Relaxed crystal structures

Sb2(SeO3)3 (P21/c), relaxed in HSE06:
{"group": "P2_1/c", "cell": {"a": 13.263, "b": 5.097, "c": 16.434, "beta": 115.58}, "sites": [["Sb", "4e", 0.1649, 0.0894, 0.3548], ["Sb", "4e", 0.3349, 0.1233, 0.6911], ["Se", "4e", 0.0947, 0.7322, 0.1625], ["Se", "4e", 0.3337, 0.6956, 0.5342], ["Se", "4e", 0.4315, 0.659, 0.8609], ["O", "4e", 0.0758, 0.666, 0.756], ["O", "4e", 0.0311, 0.0851, 0.3917], ["O", "4e", 0.1773, 0.0319, 0.7016], ["O", "4e", 0.2158, 0.7782, 0.4376], ["O", "4e", 0.2883, 0.786, 0.6144], ["O", "4e", 0.3058, -0.0177, 0.308], ["O", "4e", 0.3214, 0.1246, 0.0316], ["O", "4e", 0.4106, 0.5306, 0.3169], ["O", "4e", 0.5006, -0.0149, 0.3076]]}

Sb2(TeO3)3 (P21/c), relaxed in HSE06:
{"group": "P2_1/c", "cell": {"a": 13.252, "b": 5.359, "c": 17.6, "beta": 115.98}, "sites": [["Sb", "4e", 0.1536, 0.0593, 0.3538], ["Sb", "4e", 0.3287, 0.2058, 0.6902], ["Te", "4e", 0.1187, 0.7247, 0.1782], ["Te", "4e", 0.3566, 0.7903, 0.5479], ["Te", "4e", 0.4281, 0.7674, 0.857], ["O", "4e", 0.0772, 0.7037, 0.7674], ["O", "4e", 0.0277, 0.084, 0.3845], ["O", "4e", 0.1834, 0.0891, 0.7053], ["O", "4e", 0.225, 0.8021, 0.4445], ["O", "4e", 0.2893, 0.8807, 0.6191], ["O", "4e", 0.2882, -0.1308, 0.2874], ["O", "4e", 0.3666, 0.0481, 0.0569], ["O", "4e", 0.4111, 0.4122, 0.3103], ["O", "4e", 0.5066, -0.1103, 0.3058]]}

Bi2(SO3)3 (P21/c), relaxed in HSE06:
{"group": "P2_1/c", "cell": {"a": 13.326, "b": 4.749, "c": 15.396, "beta": 117.03}, "sites": [["Bi", "4e", 0.1559, 0.1347, 0.3467], ["Bi", "4e", 0.333, 0.1209, 0.6861], ["S", "4e", 0.0731, 0.7011, 0.139], ["S", "4e", 0.3174, 0.6231, 0.5153], ["S", "4e", 0.4256, 0.5928, 0.8575], ["O", "4e", 0.0529, 0.6692, 0.7235], ["O", "4e", 0.0404, 0.055, 0.4165], ["O", "4e", 0.1578, 0.0355, 0.6893], ["O", "4e", 0.2151, 0.7147, 0.4193], ["O", "4e", 0.2871, 0.6989, 0.5973], ["O", "4e", 0.3094, 0.0473, 0.3009], ["O", "4e", 0.3023, 0.1981, 0.0091], ["O", "4e", 0.4069, 0.598, 0.3279], ["O", "4e", 0.4862, 0.0311, 0.3015]]}

Bi2(TeO3)3 (P21/c), relaxed in HSE06:
{"group": "P2_1/c", "cell": {"a": 13.799, "b": 5.052, "c": 16.538, "beta": 117.64}, "sites": [["Bi", "4e", 0.1584, 0.1222, 0.3509], ["Bi", "4e", 0.3309, 0.1419, 0.6932], ["Te", "4e", 0.086, 0.7557, 0.1418], ["Te", "4e", 0.3428, 0.668, 0.5355], ["Te", "4e", 0.4283, 0.6202, 0.8649], ["O", "4e", 0.0595, 0.6344, 0.739], ["O", "4e", 0.0494, 0.0869, 0.4143], ["O", "4e", 0.1698, 0.0441, 0.6926], ["O", "4e", 0.2258, 0.7558, 0.4216], ["O", "4e", 0.284, 0.7517, 0.6134], ["O", "4e", 0.2907, 0.0155, 0.2879], ["O", "4e", 0.323, 0.1949, 0.028], ["O", "4e", 0.4108, 0.5254, 0.3297], ["O", "4e", 0.4954, 0.0092, 0.2991]]}

Bi2(TeO3)3 (P21/c), relaxed in HSEsol:
{"group": "P2_1/c", "cell": {"a": 13.332, "b": 4.852, "c": 16.525, "beta": 119.33}, "sites": [["Bi", "4e", 0.1562, 0.1545, 0.3463], ["Bi", "4e", 0.3263, 0.1752, 0.6866], ["Te", "4e", 0.0844, 0.7736, 0.1402], ["Te", "4e", 0.351, 0.6924, 0.536], ["Te", "4e", 0.4224, 0.6455, 0.8607], ["O", "4e", 0.0498, 0.6233, 0.7344], ["O", "4e", 0.0618, 0.1141, 0.422], ["O", "4e", 0.1614, 0.054, 0.6881], ["O", "4e", 0.2313, 0.7618, 0.4157], ["O", "4e", 0.2806, 0.7544, 0.6072], ["O", "4e", 0.2775, -0.0158, 0.2731], ["O", "4e", 0.3428, 0.1898, 0.0297], ["O", "4e", 0.4081, 0.4852, 0.3276], ["O", "4e", 0.4907, -0.0154, 0.2943]]}
